Relaxed crystal structures

Cd3BeO4 (Pmn21), relaxed in HSE06:
{"group": "Pmn2_1", "cell": {"a": 6.675, "b": 5.835, "c": 5.41}, "sites": [["Cd", "2a", 0, 0.1462, 0], ["Cd", "4b", 0.2453, 0.3262, 0.4968], ["Be", "2a", 0, 0.8232, 0.4933], ["O", "2a", 0, 0.0933, 0.5956], ["O", "2a", 0, 0.8174, 0.1902], ["O", "4b", 0.2087, 0.6887, 0.5928]]}

Zn3BeO4 (Pmn21), relaxed in HSE06:
{"group": "Pmn2_1", "cell": {"a": 6.185, "b": 5.367, "c": 5.013}, "sites": [["Zn", "2a", 0, 0.1525, 0], ["Zn", "4b", 0.2476, 0.3282, 0.4981], ["Be", "2a", 0, 0.8273, 0.4961], ["O", "2a", 0, 0.1198, 0.6054], ["O", "2a", 0, 0.8224, 0.1684], ["O", "4b", 0.2229, 0.6819, 0.6039]]}

LiBe2BO4 (Pmn21), relaxed in HSE06:
{"group": "Pmn2_1", "cell": {"a": 5.583, "b": 4.572, "c": 4.361}, "sites": [["Li", "2a", 0, 0.1648, 0], ["Be", "4b", 0.2496, 0.3304, 0.4877], ["B", "2a", 0, 0.8136, 0.4862], ["O", "2a", 0, 0.1323, 0.5607], ["O", "2a", 0, 0.7804, 0.1476], ["O", "4b", 0.2105, 0.6639, 0.6148]]}

MgBe3O4 (Pmn21), relaxed in HSE06:
{"group": "Pmn2_1", "cell": {"a": 5.704, "b": 4.91, "c": 4.501}, "sites": [["Mg", "2a", 0, 0.1606, 0], ["Be", "4b", 0.2513, 0.3428, 0.4842], ["Be", "2a", 0, 0.8075, 0.4845], ["O", "2a", 0, 0.1518, 0.5577], ["O", "2a", 0, 0.7839, 0.1206], ["O", "4b", 0.2232, 0.6475, 0.6225]]}

NaZn2AlO4 (Pmn21), relaxed in HSE06:
{"group": "Pmn2_1", "cell": {"a": 6.74, "b": 5.475, "c": 5.208}, "sites": [["Na", "2a", 0, 0.1704, 0], ["Zn", "4b", 0.2473, 0.3286, 0.4895], ["Al", "2a", 0, 0.8149, 0.4858], ["O", "2a", 0, 0.1333, 0.554], ["O", "2a", 0, 0.7786, 0.1481], ["O", "4b", 0.2097, 0.6669, 0.6139]]}

NaMg2AlO4 (Pmn21), relaxed in HSE06:
{"group": "Pmn2_1", "cell": {"a": 6.752, "b": 5.508, "c": 5.164}, "sites": [["Na", "2a", 0, 0.167, 0], ["Mg", "4b", 0.2472, 0.3293, 0.4861], ["Al", "2a", 0, 0.8159, 0.481], ["O", "2a", 0, 0.1338, 0.5456], ["O", "2a", 0, 0.7768, 0.1406], ["O", "4b", 0.2089, 0.6651, 0.6083]]}

HgZn2BeO4 (Pmn21), relaxed in HSE06:
{"group": "Pmn2_1", "cell": {"a": 6.499, "b": 5.41, "c": 5.188}, "sites": [["Hg", "2a", 0, 0.1601, 0], ["Zn", "4b", 0.2478, 0.3286, 0.5007], ["Be", "2a", 0, 0.8131, 0.497], ["O", "2a", 0, 0.1179, 0.5639], ["O", "2a", 0, 0.7766, 0.1814], ["O", "4b", 0.2023, 0.6727, 0.6224]]}

Mg2HgZnO4 (Pmn21), relaxed in HSE06:
{"group": "Pmn2_1", "cell": {"a": 6.728, "b": 5.774, "c": 5.384}, "sites": [["Hg", "2a", 0, 0.167, 0], ["Mg", "4b", 0.2489, 0.3326, 0.4985], ["Zn", "2a", 0, 0.8224, 0.4975], ["O", "2a", 0, 0.159, 0.5751], ["O", "2a", 0, 0.7969, 0.1288], ["O", "4b", 0.2278, 0.6486, 0.6339]]}

NaSr2AsO4 (Pmn21), relaxed in HSE06:
{"group": "Pmn2_1", "cell": {"a": 7.229, "b": 4.886, "c": 7.131}, "sites": [["Na", "2a", 0, 0.4987, 0.98], ["Sr", "4b", 0.2471, 0.0183, 0.2416], ["As", "2a", 0, 0.5125, 0.5078], ["O", "2a", 0, 0.0013, 0.9909], ["O", "2a", 0, 0.8776, 0.486], ["O", "4b", 0.1876, 0.477, 0.6615]]}

NaSr2AsO4 (Pmn21), relaxed in r2SCAN:
{"group": "Pmn2_1", "cell": {"a": 7.23, "b": 4.88, "c": 7.106}, "sites": [["Na", "2a", 0, 0.4987, 0.98], ["Sr", "4b", 0.2468, 0.0204, 0.2436], ["As", "2a", 0, 0.5112, 0.5068], ["O", "2a", 0, 0.0014, 0.9918], ["O", "2a", 0, 0.8791, 0.4875], ["O", "4b", 0.1884, 0.4746, 0.6618]]}

NaSr2SbO4 (Pmn21), relaxed in r2SCAN:
{"group": "Pmn2_1", "cell": {"a": 7.279, "b": 5.024, "c": 7.183}, "sites": [["Na", "2a", 0, 0.4988, 0.98], ["Sr", "4b", 0.2474, 0.0147, 0.2387], ["Sb", "2a", 0, 0.5035, 0.4996], ["O", "2a", 0, 0.0008, 0.9888], ["O", "2a", 0, 0.899, 0.4867], ["O", "4b", 0.201, 0.4801, 0.678]]}
